Relaxed structures: F-43m InP(110) on I-42d CdGeAs2(110)

2 cells of InP(110) on 1 of CdGeAs2(110), with [1-12] along [1-11]; the film is strained by +1.3% and −4.3% in the plane and +1.8% along its normal. The learned potential PET-MAD placed the film on the substrate, for up to three pairs of terminations. DFT then relaxed up to 6 Å on each side of the interface, with the rest of the substrate held and the rest of the film rigid, and the same atoms of each slab alone.

The interface (22 As, 11 Cd, 11 Ge, 22 In and 22 P atoms), relaxed in r2SCAN+rVV10:
88
Lattice="7.0349 0 0 -1.9855 6.7489 0 0 0 60.48" pbc="T T F"
As 2.595 6.119 7.737
As -0.196 2.528 8.157
Cd 2.204 3.675 8.611
Ge 6.551 0.163 8.664
As -0.9 5.865 10.16
Cd 1.619 6.717 10.18
Ge 6.009 3.418 10.268
As 3.709 2.598 10.457
As 0.17 2.644 12.281
Cd 0.008 0.012 12.418
Ge 2.498 3.364 12.416
As 2.589 5.811 12.499
As 3.58 2.434 14.388
Ge 3.517 0 14.509
Cd -0.993 3.374 14.509
As -0.786 6.002 14.63
As 2.732 6.002 16.495
Ge 0 0 16.616
Cd 2.525 3.374 16.616
As 0.062 2.434 16.737
As -0.93 5.809 18.603
Cd 3.517 0 18.723
Ge -0.993 3.374 18.723
As 3.725 2.628 18.844
As 0.207 2.628 20.71
Cd 0 0 20.831
Ge 2.525 3.374 20.831
As 2.587 5.809 20.951
As 3.58 2.434 22.817
Ge 3.517 0 22.938
Cd -0.993 3.374 22.938
As -0.786 6.002 23.059
As 2.744 5.981 24.889
Ge 7.029 0.007 25.032
Cd 2.537 3.353 25.073
As 0.057 2.442 25.186
As -0.916 5.827 26.998
Cd 1.539 6.744 27.07
Ge 6.023 3.398 27.165
As 3.716 2.614 27.327
As 0.216 2.622 29.155
Cd 5.031 6.719 29.209
Ge 2.542 3.488 29.291
As 2.578 5.867 29.268
P 3.537 2.616 31.25
In 5.964 3.527 31.315
In 3.395 0.037 31.385
P -0.973 6.03 31.393
P 0.01 2.624 33.438
In 2.404 3.488 33.415
In 6.942 0.089 33.488
P 2.562 6.02 33.501
P 3.53 2.644 35.547
In 3.405 0.108 35.595
In 5.936 3.472 35.57
P -0.963 6.004 35.601
In 6.928 0.102 37.697
P 0.023 2.637 37.696
In 2.417 3.476 37.697
P 2.548 6.011 37.696
In 3.41 0.102 39.816
P 3.541 2.637 39.816
In 5.935 3.476 39.816
P -0.969 6.011 39.816
In 6.928 0.102 41.935
P 0.023 2.637 41.935
In 2.417 3.476 41.935
P 2.548 6.011 41.935
In 3.41 0.102 44.054
P 3.541 2.637 44.054
In 5.935 3.476 44.054
P -0.969 6.011 44.054
In 6.928 0.102 46.174
P 0.023 2.637 46.174
In 2.417 3.476 46.174
P 2.548 6.011 46.174
In 3.394 0.115 48.26
P 3.517 2.654 48.314
In 5.918 3.49 48.26
P -0.993 6.029 48.314
P 0.019 2.643 50.384
P 2.544 6.018 50.384
In 6.922 0.11 50.484
In 2.412 3.484 50.484
In 3.078 0.35 52.119
In 5.603 3.725 52.119
P 3.374 2.763 52.761
P -1.137 6.137 52.761

The strained slab of F-43m InP(110) alone (22 In and 22 P atoms), relaxed in r2SCAN+rVV10:
44
Lattice="7.0349 0 0 -1.9855 6.7489 0 0 0 35.84" pbc="T T F"
P 3.369 2.768 7.081
P -1.141 6.142 7.081
In 3.077 0.355 7.73
In 5.601 3.729 7.73
In 6.93 0.104 9.355
In 2.419 3.478 9.355
P 0.018 2.643 9.472
P 2.543 6.018 9.472
P 3.514 2.659 11.536
P -0.996 6.033 11.536
In 3.392 0.119 11.591
In 5.917 3.493 11.591
In 6.926 0.105 13.682
P 0.022 2.64 13.681
In 2.416 3.479 13.682
P 2.547 6.015 13.681
In 3.409 0.105 15.801
P 3.539 2.64 15.801
In 5.933 3.479 15.801
P -0.971 6.015 15.801
In 6.926 0.105 17.92
P 0.022 2.64 17.92
In 2.416 3.479 17.92
P 2.547 6.015 17.92
In 3.409 0.105 20.039
P 3.539 2.64 20.039
In 5.933 3.479 20.039
P -0.971 6.015 20.039
In 6.926 0.105 22.159
P 0.022 2.64 22.158
In 2.416 3.479 22.159
P 2.547 6.015 22.158
In 3.392 0.118 24.245
In 5.917 3.493 24.245
P 3.516 2.658 24.299
P -0.994 6.032 24.299
P 0.018 2.646 26.369
P 2.542 6.021 26.369
In 6.92 0.113 26.469
In 2.41 3.487 26.469
In 3.077 0.354 28.104
In 5.602 3.728 28.104
P 3.372 2.766 28.746
P -1.138 6.141 28.746
